Relaxed structures from a DFT study of the 180° domain wall on (010) in polar orthorhombic (Pca21) Hf0.929Si0.071O2

They can include metastable forms and reference structures, such as a clean host or a free molecule. Learned potentials proposed many of the starting structures, and made any amorphous part.

The alloy with the wall at one place (Hf52O112Si4), relaxed in r2SCAN+rVV10:
168
Lattice="5.0143 5.2728 0 -5.0143 5.2728 0 0.1468 0.0776 34.8666" pbc="T T T"
O -3.668 6.518 0.231
O 1.337 6.516 0.236
O -1.157 6.615 0.228
O -1.163 1.372 0.257
Hf 0.138 2.812 1.135
Hf -2.394 5.068 1.171
Hf 2.647 5.085 1.17
Hf 0.14 8.067 1.249
O -2.998 3.238 2.109
O 1.978 3.296 2.098
O -0.592 4.508 2.153
O -0.495 9.899 2.419
O 1.849 5.906 2.798
O -0.389 1.839 2.884
O -3.185 5.869 2.895
O -0.631 7.178 2.87
Si 0.266 0.297 3.688
Hf 2.712 7.535 3.738
Hf 0.076 5.397 3.838
Hf -2.445 7.712 3.847
O 0.991 9.533 4.689
O -1.315 3.717 4.787
O 1.274 4.062 4.788
O 3.937 6.087 4.866
O 1.268 1.431 5.123
O -1.39 8.82 5.129
O -1.192 6.327 5.158
O 1.406 6.696 5.153
Hf -2.59 5.047 6.025
Hf 0.008 2.785 6.168
Hf 2.66 5.049 6.168
Hf 0.064 7.988 6.171
O 1.876 8.563 6.987
O 1.758 3.321 7.122
O -0.719 4.528 7.084
O -0.54 9.8 7.327
O -0.785 1.831 7.748
O -3.4 5.804 7.798
O 1.712 5.94 7.791
O -0.874 7.148 7.802
Hf -2.754 7.55 8.732
Hf 2.492 7.631 8.735
Hf -0.118 5.462 8.758
Si 0.208 10.381 8.753
O 1.149 9.135 9.552
O -1.351 4.117 9.743
O 3.878 4.419 9.75
O 1.234 3.778 9.766
O 0.866 1.093 9.943
O 1.036 6.622 10.109
O -1.509 6.677 10.188
O 3.448 6.844 10.359
Hf -0.149 8.157 11.048
Hf -0.154 2.829 11.068
Hf -2.644 5.124 11.127
Hf 2.407 5.205 11.062
O 3.095 3.412 12.046
O -1.927 3.446 12.124
O 0.563 4.628 12.058
O 0.588 9.863 12.07
O 0.605 1.947 12.726
O -1.948 6.03 12.798
O 3.05 5.991 12.842
O 0.553 7.281 12.762
Hf 2.387 2.528 13.739
Hf -0.105 5.499 13.733
Hf 4.873 5.494 13.764
Hf 2.377 7.788 13.772
O 1.142 3.896 14.738
O -1.361 4.117 14.733
O 1.123 9.184 14.732
O 3.624 4.126 14.84
O 1.131 1.278 15.097
O 1.144 6.541 15.115
O -1.378 6.774 15.132
O 3.657 6.781 15.134
Hf -0.083 2.88 16.101
Hf -2.622 5.173 16.051
Hf -0.135 8.149 16.114
Hf 2.382 5.187 16.163
O -1.828 3.492 17.118
O 0.57 4.691 17.058
O 0.617 9.906 17.057
O 3.084 3.364 17.352
O 3.255 6.086 17.737
O 0.754 7.283 17.679
O 0.789 2.09 17.798
O -2.031 6.138 17.77
Si 2.334 2.42 18.608
Hf -0.175 5.668 18.661
Hf 2.49 7.813 18.737
Hf 0.018 0.266 18.756
O 1.579 3.662 19.65
O -1.363 7.171 19.741
O 1.323 9.145 19.73
O -1.122 4.258 19.78
O 3.984 4.425 19.992
O -1.273 1.634 20.085
O -3.724 6.491 20.08
O 1.146 6.484 20.061
Hf 0.131 2.86 21.013
Hf -0.056 8.169 21.048
Hf -2.517 5.119 21.124
Hf 2.515 5.213 21.065
O 0.771 4.579 22.038
O -1.708 3.412 22.074
O -4.204 4.574 22.142
O 3.274 3.459 22.15
O -1.664 6.111 22.648
O 0.78 1.948 22.727
O 0.785 7.243 22.71
O 3.268 6.039 22.761
Hf 0.077 5.512 23.71
Hf -2.48 7.803 23.743
Hf 2.551 7.816 23.717
Hf 0.008 0.227 23.761
O 1.3 3.901 24.729
O -1.205 4.148 24.698
O 1.285 9.168 24.738
O 3.782 4.149 24.861
O -1.208 1.533 25.105
O -3.726 6.537 25.095
O 1.306 6.535 25.089
O -1.213 6.769 25.088
Hf -2.462 5.165 26.043
Hf 0.071 2.881 26.086
Hf 0.026 8.15 26.103
Hf 2.534 5.205 26.158
O 0.723 4.691 27.047
O -1.667 3.489 27.098
O 0.782 9.899 27.055
O 3.245 3.365 27.346
O 3.425 6.096 27.724
O 0.928 7.276 27.662
O 0.952 2.09 27.781
O -1.859 6.142 27.753
Si -2.522 7.696 28.595
Hf 0.183 0.269 28.744
Hf -0.005 5.672 28.652
Hf 2.661 7.819 28.732
O 1.731 3.673 29.631
O -0.968 4.247 29.749
O -1.203 7.16 29.737
O 1.48 9.16 29.702
O 4.133 4.42 29.961
O -1.107 1.627 30.081
O -3.561 6.506 30.07
O 1.314 6.506 30.055
Hf 0.289 2.87 31.003
Hf 0.102 8.185 31.024
Hf -2.351 5.122 31.096
Hf 2.673 5.209 31.053
O -1.598 3.393 32.032
O 0.881 4.622 31.981
O -4.073 4.607 32.084
O -1.62 8.712 32.101
O 0.925 1.993 32.748
O -1.54 6.092 32.668
O 0.913 7.285 32.731
O 3.41 6.022 32.78
Hf 0.231 0.252 33.735
Hf 0.25 5.535 33.701
Hf 2.73 7.809 33.711
Hf -2.257 7.799 33.753
O -0.982 3.978 34.642
O 1.537 4.085 34.642
O -3.494 4.092 34.695
O -0.952 9.237 34.787

The alloy with the wall at one place (Hf52O112Si4), relaxed in r2SCAN+rVV10:
168
Lattice="5.0143 5.2728 0 -5.0143 5.2728 0 0.1468 0.0776 34.8666" pbc="T T T"
O -1.088 1.372 0.229
O -3.594 6.516 0.221
O 1.411 6.507 0.189
O -1.084 6.601 0.211
Hf 0.219 2.823 1.097
Hf 2.715 5.08 1.127
Hf -2.335 5.069 1.17
Hf 0.218 8.043 1.205
O -2.941 3.259 2.098
O 2.037 3.334 2.114
O -0.538 4.508 2.148
O -0.406 9.874 2.31
O 1.91 5.962 2.717
O -0.274 1.854 2.824
O -3.129 5.889 2.915
O -0.591 7.212 2.854
Si -4.724 5.506 3.578
Hf -2.154 2.293 3.696
Hf 0.185 5.445 3.781
Hf -2.362 7.741 3.864
O 3.984 5.938 4.622
O -3.982 4.359 4.714
O -1.257 3.74 4.837
O 1.355 4.157 4.815
O 1.51 6.82 5.056
O 1.412 1.566 5.249
O -1.081 6.274 5.152
O -1.369 8.773 5.27
Hf -2.593 5.148 6.067
Hf 0.185 2.936 6.155
Hf 2.84 5.209 6.202
Hf 0.135 7.905 6.212
O -1.158 1.703 7.01
O 1.719 8.781 7.13
O -0.93 4.366 7.321
O 1.68 3.599 7.351
O -0.663 9.736 7.523
O 1.527 6.198 7.564
O -0.962 7.039 7.692
O -3.615 6.114 7.833
Hf -2.269 2.469 8.534
Si -4.803 5.281 8.668
Hf 0.072 5.407 8.71
Hf -2.463 7.785 8.848
O 4.089 6.182 9.532
O -3.886 4.325 9.699
O -1.233 3.696 9.866
O 1.33 4.264 9.866
O -1.316 8.886 10.048
O -1.03 6.374 10.131
O 1.595 6.882 10.071
O 1.483 1.625 10.347
Hf -2.444 5.208 11.123
Hf 2.767 5.23 11.064
Hf 0.189 8.076 11.112
Hf 0.215 3.006 11.207
O -3.114 3.493 12.105
O -0.51 9.962 12.097
O -0.643 4.676 12.184
O 1.895 3.598 12.259
O -0.651 1.971 12.693
O 1.906 6.139 12.742
O -3.061 6.118 12.85
O -0.585 7.315 12.813
Hf 0.148 0.28 13.775
Hf -2.369 2.595 13.767
Hf 0.176 5.558 13.793
Hf -2.346 7.858 13.818
O -1.102 3.967 14.784
O -3.601 4.191 14.756
O -1.087 9.258 14.751
O 1.421 4.198 14.879
O -1.093 1.36 15.13
O 1.423 6.847 15.14
O 1.413 1.544 15.203
O -1.08 6.621 15.179
Hf -2.36 5.239 16.125
Hf 0.165 8.238 16.101
Hf 0.166 2.934 16.151
Hf 2.71 5.231 16.168
O -0.438 10.032 17.042
O -3.029 3.517 17.107
O -0.522 4.726 17.067
O 2.133 3.417 17.202
O -0.573 2.051 17.809
O 1.835 6.138 17.775
O -0.709 7.468 17.831
O -2.961 6.264 17.955
Si -2.317 7.782 18.575
Hf -0.032 5.688 18.747
Hf 0.143 0.317 18.845
Hf 2.611 7.793 18.792
O 1.633 3.452 19.653
O -1.033 4.166 19.734
O 1.399 9.146 19.735
O 3.963 4.192 19.76
O -1.4 6.814 19.977
O 3.766 6.666 20.111
O 1.244 6.583 20.153
O -3.856 6.375 20.423
Hf 2.602 5.075 21.045
Hf 0.147 2.763 21.071
Hf -2.411 5.119 21.091
Hf 0.055 8.14 21.085
O -1.709 3.32 22.031
O 0.799 4.557 21.98
O -1.703 8.648 22.114
O 0.831 9.772 22.161
O 3.296 5.948 22.756
O -1.684 6 22.752
O 0.776 7.2 22.768
O 0.762 1.97 22.854
Hf 0.135 5.447 23.721
Hf 2.606 7.746 23.718
Hf 0.077 0.179 23.771
Hf -2.409 7.736 23.769
O 1.375 3.866 24.728
O -1.136 4.061 24.687
O 1.362 9.119 24.742
O 3.849 4.071 24.845
O -1.152 1.456 25.113
O -3.651 6.493 25.128
O 1.373 6.483 25.096
O -1.137 6.694 25.121
Hf -2.388 5.104 26.042
Hf 0.135 2.828 26.07
Hf 0.099 8.096 26.097
Hf 2.604 5.141 26.155
O -4.178 4.582 27.043
O 0.777 4.648 27.035
O -1.604 3.431 27.089
O -1.714 8.577 27.339
O 3.476 6.042 27.731
O 0.989 7.239 27.666
O 0.997 2.055 27.778
O -1.813 6.083 27.768
Hf 0.067 5.632 28.643
Si -2.471 7.64 28.598
Hf 0.251 0.232 28.724
Hf 2.731 7.775 28.729
O 1.797 3.647 29.617
O -3.459 3.863 29.687
O -0.898 4.205 29.733
O -1.132 7.111 29.742
O 4.2 4.381 29.936
O -3.483 6.491 30.038
O 1.387 6.478 30.046
O -1.034 1.589 30.08
Hf 0.359 2.849 30.984
Hf 2.751 5.181 31.035
Hf 0.176 8.161 31.001
Hf -2.274 5.105 31.068
O -1.524 3.381 32.014
O 0.95 4.604 31.96
O -4.002 4.601 32.058
O -1.55 8.692 32.077
O -1.473 6.074 32.649
O 0.998 1.98 32.732
O 0.98 7.277 32.71
O 3.478 6.005 32.763
Hf -4.71 5.514 33.712
Hf 0.317 5.522 33.669
Hf -2.18 7.781 33.727
Hf 2.803 7.802 33.688
O -0.916 3.982 34.628
O 1.613 4.076 34.616
O -3.421 4.086 34.675
O -0.881 9.215 34.745

The alloy with the wall at one place (Hf52O112Si4), relaxed in r2SCAN+rVV10:
168
Lattice="5.0143 5.2728 0 -5.0143 5.2728 0 0.1468 0.0776 34.8666" pbc="T T T"
O -1.099 1.384 0.233
O -3.604 6.527 0.223
O 1.401 6.52 0.193
O -1.096 6.615 0.217
Hf 0.212 2.831 1.102
Hf 2.707 5.089 1.125
Hf -2.341 5.077 1.17
Hf 0.211 8.055 1.21
O -2.941 3.263 2.098
O 2.037 3.337 2.116
O -0.541 4.516 2.151
O -0.405 9.878 2.312
O 1.914 5.963 2.722
O -0.274 1.859 2.827
O -3.128 5.893 2.916
O -0.584 7.213 2.861
Si -4.718 5.504 3.582
Hf -2.154 2.295 3.697
Hf 0.194 5.441 3.787
Hf -2.358 7.738 3.865
O 3.993 5.935 4.624
O -3.97 4.352 4.712
O -1.245 3.733 4.839
O 1.368 4.151 4.819
O 1.52 6.811 5.061
O -1.071 6.266 5.157
O 1.424 1.556 5.253
O -1.356 8.762 5.274
Hf -2.579 5.133 6.069
Hf 0.197 2.927 6.155
Hf 2.863 5.195 6.205
Hf 0.146 7.891 6.219
O -1.127 1.681 7.02
O 1.744 8.754 7.127
O -0.912 4.352 7.321
O 1.693 3.573 7.363
O -0.636 9.71 7.524
O 1.561 6.17 7.57
O -0.925 7.013 7.705
O -3.581 6.078 7.838
Hf -2.246 2.444 8.538
Si -4.766 5.242 8.673
Hf 0.115 5.362 8.715
Hf -2.433 7.751 8.85
O 4.133 6.139 9.545
O -3.844 4.277 9.696
O -1.185 3.651 9.863
O 1.374 4.222 9.879
O -0.98 6.325 10.139
O 1.64 6.837 10.074
O -1.274 8.838 10.053
O -3.482 6.851 10.35
Hf -2.396 5.155 11.125
Hf 2.82 5.184 11.066
Hf 0.231 8.019 11.116
Hf 0.255 2.948 11.212
O -3.071 3.437 12.106
O -0.482 9.877 12.124
O -0.606 4.611 12.192
O 1.918 3.549 12.289
O -0.612 1.884 12.667
O 1.954 6.084 12.738
O -3.012 6.057 12.846
O -0.53 7.24 12.811
Hf 0.213 0.201 13.784
Hf -2.311 2.528 13.762
Hf 0.256 5.483 13.786
Hf -2.273 7.799 13.816
O -1.01 3.868 14.774
O -3.537 4.114 14.766
O -1.024 9.158 14.808
O 1.504 4.162 14.934
O -1.035 1.264 15.105
O 1.489 6.798 15.145
O -1.003 6.525 15.165
O -3.531 6.775 15.184
Hf -2.264 5.155 16.09
Hf 0.249 2.884 16.153
Hf 2.772 5.205 16.207
Hf 0.213 8.132 16.151
O -0.506 4.615 17.118
O -0.428 9.957 17.099
O -3.061 3.481 17.163
O 2.063 3.376 17.396
O -0.627 1.976 17.706
O -2.845 6.136 17.794
O 1.873 6.1 17.764
O -0.66 7.352 17.855
Si -2.201 7.717 18.625
Hf 0.338 0.377 18.696
Hf 0.123 5.532 18.807
Hf 2.675 7.808 18.777
O -1.403 8.928 19.68
O 1.538 1.89 19.763
O -1.15 3.862 19.758
O -3.719 4.242 19.819
O 1.208 4.412 20.007
O -0.968 1.208 20.11
O 1.447 6.888 20.128
O -1.095 6.471 20.186
Hf 0.243 2.89 21.074
Hf 2.686 5.181 21.089
Hf 0.05 8.118 21.055
Hf -2.307 5.083 21.166
O 1.994 3.386 22.11
O -0.577 4.573 22.147
O 1.946 8.632 22.084
O -0.553 9.854 22.07
O -3.119 6.056 22.733
O -0.548 1.973 22.783
O 1.969 5.99 22.815
O -0.542 7.246 22.822
Hf 0.099 0.234 23.764
Hf 0.156 5.498 23.798
Hf -2.374 7.779 23.775
Hf 2.646 7.773 23.752
O 1.365 3.932 24.742
O -1.148 4.055 24.718
O 1.348 9.223 24.693
O 3.835 4.051 24.806
O 1.386 1.414 25.12
O -1.117 6.58 25.177
O 3.898 6.583 25.166
O 1.402 6.706 25.157
Hf -2.421 5.138 26.046
Hf 0.12 2.874 26.078
Hf 0.098 8.14 26.08
Hf 2.612 5.143 26.164
O -4.252 4.651 27.003
O 0.733 4.713 27.019
O -1.668 3.448 27.079
O -1.774 8.594 27.319
O 0.902 7.321 27.715
O 0.927 2.103 27.805
O -1.895 6.104 27.802
O 3.393 6.05 27.778
Hf 0.027 5.68 28.647
Si -2.52 7.661 28.609
Hf 0.212 0.264 28.733
Hf 2.692 7.803 28.74
O 1.769 3.675 29.624
O -3.49 3.905 29.685
O -0.925 4.231 29.73
O -1.173 7.133 29.761
O 4.17 4.399 29.937
O -3.521 6.523 30.045
O -1.066 1.612 30.091
O 1.353 6.507 30.058
Hf 0.328 2.875 30.991
Hf 2.724 5.204 31.037
Hf 0.152 8.187 31.009
Hf -2.297 5.138 31.065
O -1.553 3.408 32.014
O 0.926 4.627 31.965
O -4.024 4.625 32.057
O -1.572 8.716 32.083
O 0.976 2.004 32.737
O -1.491 6.094 32.654
O 0.958 7.301 32.718
O 3.46 6.025 32.766
Hf 0.29 0.258 33.715
Hf 0.302 5.541 33.676
Hf -2.194 7.796 33.732
Hf 2.789 7.819 33.69
O -0.925 3.994 34.629
O 1.601 4.091 34.62
O -3.433 4.1 34.677
O -0.89 9.227 34.746
